Relaxed structures: P-6m2 NbN(10-10) on Pnma Nb2C(100)

5 cells of NbN(10-10) on 3 of Nb2C(100), with [1-210] along [010]; the film is strained by +4.7% and +3.7% in the plane and −2.1% along its normal. The learned potential PET-MAD placed the film on the substrate, for up to three pairs of terminations. DFT then relaxed up to 6 Å on each side of the interface, with the rest of the substrate held and the rest of the film rigid, and the same atoms of each slab alone.

The interface (18 C, 25 N and 61 Nb atoms), relaxed in r2SCAN+rVV10:
104
Lattice="3.0879 0 0 0 14.8924 0 0 0 40.96" pbc="T T F"
Nb 2.319 3.663 6.744
Nb 2.319 8.627 6.744
Nb 2.319 13.591 6.744
C 0.776 2.401 7.319
C 0.776 7.365 7.319
C 0.776 12.329 7.319
Nb 2.32 1.126 8.185
Nb 2.32 6.09 8.185
Nb 2.32 11.054 8.185
Nb 0.774 3.662 9.283
Nb 0.774 8.627 9.283
Nb 0.774 13.591 9.283
C 2.317 4.945 10.107
C 2.317 9.909 10.107
C 2.317 14.873 10.107
Nb 0.772 1.238 10.937
Nb 0.772 6.202 10.937
Nb 0.772 11.166 10.937
Nb 2.316 3.74 11.955
Nb 2.316 8.705 11.955
Nb 2.316 13.669 11.955
C 0.772 0.051 12.813
C 0.772 5.015 12.813
C 0.772 9.979 12.813
Nb 2.316 1.32 13.679
Nb 2.316 6.284 13.679
Nb 2.316 11.248 13.679
Nb 0.772 3.802 14.7
Nb 0.772 8.766 14.7
Nb 0.772 13.73 14.7
C 2.316 2.533 15.566
C 2.316 7.497 15.566
C 2.316 12.461 15.566
Nb 0.772 1.258 16.423
Nb 0.772 6.223 16.423
Nb 0.772 11.187 16.423
Nb 2.316 3.687 17.441
Nb 2.316 8.664 17.442
Nb 2.316 13.626 17.462
C 0.772 2.433 18.311
C 0.772 7.401 18.293
C 0.772 12.378 18.322
Nb 2.316 6.105 19.089
Nb 2.316 1.147 19.153
Nb 2.316 11.093 19.165
Nb 0.772 3.649 20.205
Nb 0.772 8.557 20.239
Nb 0.772 13.61 20.238
C 2.316 9.812 20.984
C 2.316 4.859 21.06
C 2.316 14.82 21.101
Nb 0.772 6.127 21.732
Nb 0.772 1.207 21.897
Nb 0.772 10.937 21.926
N 0.772 3.091 23.54
N 0.772 9.381 23.624
N 0.772 12.22 23.62
N 0.772 6.28 23.717
N 0.772 0.288 23.755
Nb 2.316 4.705 24.265
Nb 2.316 7.794 24.308
Nb 2.316 13.697 24.325
Nb 2.316 1.764 24.374
Nb 2.316 10.741 24.391
N 2.316 0.275 26.048
N 2.316 3.318 25.989
N 2.316 6.254 25.986
N 2.316 9.216 26.024
N 2.316 12.256 26.025
Nb 0.772 4.778 26.812
Nb 0.772 7.744 26.829
Nb 0.772 13.71 26.844
Nb 0.772 1.792 26.864
Nb 0.772 10.732 26.869
N 0.773 0.305 28.511
N 0.773 3.283 28.511
N 0.773 6.262 28.511
N 0.773 9.24 28.511
N 0.773 12.219 28.511
Nb 2.313 1.794 29.342
Nb 2.313 4.773 29.342
Nb 2.313 7.751 29.342
Nb 2.313 10.73 29.342
Nb 2.313 13.708 29.342
N 2.311 0.306 30.998
N 2.311 3.284 30.998
N 2.311 6.263 30.998
N 2.311 9.241 30.998
N 2.311 12.219 30.998
Nb 0.765 1.794 31.852
Nb 0.765 4.773 31.852
Nb 0.765 7.751 31.852
Nb 0.765 10.73 31.852
Nb 0.765 13.708 31.852
N 0.766 0.305 33.56
N 0.766 3.283 33.56
N 0.766 6.262 33.56
N 0.766 9.24 33.56
N 0.766 12.219 33.56
Nb 2.31 1.797 34.24
Nb 2.31 4.775 34.24
Nb 2.31 7.754 34.24
Nb 2.31 10.732 34.24
Nb 2.31 13.71 34.24

The strained slab of P-6m2 NbN(10-10) alone (25 N and 25 Nb atoms), relaxed in r2SCAN+rVV10:
50
Lattice="3.0879 0 0 0 14.8924 0 0 0 24" pbc="T T F"
N 0.768 0.36 6.781
N 0.768 3.338 6.781
N 0.768 6.317 6.781
N 0.768 9.295 6.781
N 0.768 12.274 6.781
Nb 2.312 1.849 7.322
Nb 2.312 4.828 7.322
Nb 2.312 7.806 7.322
Nb 2.312 10.785 7.322
Nb 2.312 13.763 7.322
N 2.312 0.359 9.069
N 2.312 3.338 9.069
N 2.312 6.316 9.069
N 2.312 9.295 9.069
N 2.312 12.273 9.069
Nb 0.769 1.849 9.882
Nb 0.769 4.827 9.882
Nb 0.769 7.806 9.882
Nb 0.769 10.784 9.882
Nb 0.769 13.763 9.882
N 0.77 0.359 11.552
N 0.77 3.338 11.552
N 0.77 6.316 11.552
N 0.77 9.295 11.552
N 0.77 12.273 11.552
Nb 2.31 1.849 12.383
Nb 2.31 4.827 12.383
Nb 2.31 7.806 12.383
Nb 2.31 10.784 12.383
Nb 2.31 13.763 12.383
N 2.308 0.36 14.039
N 2.308 3.339 14.039
N 2.308 6.317 14.039
N 2.308 9.296 14.039
N 2.308 12.274 14.039
Nb 0.762 1.849 14.892
Nb 0.762 4.827 14.892
Nb 0.762 7.806 14.892
Nb 0.762 10.784 14.892
Nb 0.762 13.763 14.892
N 0.763 0.359 16.601
N 0.763 3.338 16.601
N 0.763 6.316 16.601
N 0.763 9.295 16.601
N 0.763 12.273 16.601
Nb 2.307 1.851 17.281
Nb 2.307 4.83 17.281
Nb 2.307 7.808 17.281
Nb 2.307 10.787 17.281
Nb 2.307 13.765 17.281

The interface (18 C, 25 N and 61 Nb atoms), relaxed in r2SCAN+rVV10:
104
Lattice="3.0879 0 0 0 14.8924 0 0 0 40.96" pbc="T T F"
Nb 0.775 3.639 6.733
Nb 0.775 8.603 6.733
Nb 0.775 13.567 6.733
C 2.316 4.913 7.316
C 2.316 9.877 7.316
C 2.316 14.841 7.316
Nb 0.772 1.185 8.189
Nb 0.772 6.149 8.189
Nb 0.772 11.113 8.189
Nb 2.316 3.706 9.276
Nb 2.316 8.671 9.276
Nb 2.316 13.635 9.276
C 0.771 0.061 10.073
C 0.771 5.025 10.073
C 0.771 9.989 10.073
Nb 2.316 1.32 10.932
Nb 2.316 6.284 10.932
Nb 2.316 11.248 10.932
Nb 0.772 3.802 11.955
Nb 0.772 8.766 11.955
Nb 0.772 13.73 11.955
C 2.316 2.533 12.821
C 2.316 7.497 12.821
C 2.316 12.461 12.821
Nb 0.772 1.258 13.679
Nb 0.772 6.223 13.679
Nb 0.772 11.187 13.679
Nb 2.316 3.706 14.686
Nb 2.316 8.67 14.686
Nb 2.316 13.634 14.686
C 0.772 2.431 15.543
C 0.772 7.395 15.543
C 0.772 12.36 15.543
Nb 2.316 1.162 16.409
Nb 2.316 6.126 16.409
Nb 2.316 11.09 16.409
Nb 0.772 3.662 17.444
Nb 0.772 13.579 17.421
Nb 0.771 8.624 17.452
C 2.315 4.929 18.318
C 2.315 9.89 18.33
C 2.315 14.841 18.276
Nb 0.771 1.268 19.072
Nb 0.771 11.201 19.149
Nb 0.771 6.238 19.17
Nb 2.315 13.719 20.128
Nb 2.315 3.765 20.184
Nb 2.315 8.798 20.214
C 0.771 0.019 21.016
C 0.771 4.983 20.977
C 0.771 10.022 21.07
Nb 2.315 1.252 21.715
Nb 2.315 6.105 21.928
Nb 2.315 11.294 21.905
N 2.314 13.132 23.538
N 2.314 4.527 23.623
N 2.314 7.37 23.626
N 2.314 1.432 23.708
N 2.314 10.32 23.741
Nb 0.77 2.937 24.306
Nb 0.77 8.84 24.329
Nb 0.77 14.751 24.27
Nb 0.77 5.886 24.391
Nb 0.77 11.799 24.372
N 0.77 1.398 25.983
N 0.77 4.359 26.024
N 0.77 7.397 26.026
N 0.77 10.307 26.046
N 0.77 13.351 25.99
Nb 2.314 2.888 26.828
Nb 2.314 8.851 26.845
Nb 2.314 14.812 26.812
Nb 2.314 5.873 26.869
Nb 2.314 11.826 26.863
N 2.316 1.404 28.512
N 2.316 4.382 28.512
N 2.316 7.361 28.512
N 2.316 10.339 28.512
N 2.316 13.318 28.512
Nb 0.767 2.893 29.342
Nb 0.767 5.872 29.342
Nb 0.767 8.85 29.342
Nb 0.767 11.829 29.342
Nb 0.767 14.807 29.342
N 0.766 1.404 30.999
N 0.766 4.383 30.999
N 0.766 7.361 30.999
N 0.766 10.34 30.999
N 0.766 13.318 30.999
Nb 2.308 2.893 31.852
Nb 2.308 5.872 31.852
Nb 2.308 8.85 31.852
Nb 2.308 11.829 31.852
Nb 2.308 14.807 31.852
N 2.308 1.404 33.561
N 2.308 4.382 33.561
N 2.308 7.361 33.561
N 2.308 10.339 33.561
N 2.308 13.318 33.561
Nb 0.764 2.895 34.24
Nb 0.764 5.874 34.24
Nb 0.764 8.852 34.24
Nb 0.764 11.831 34.24
Nb 0.764 14.809 34.24
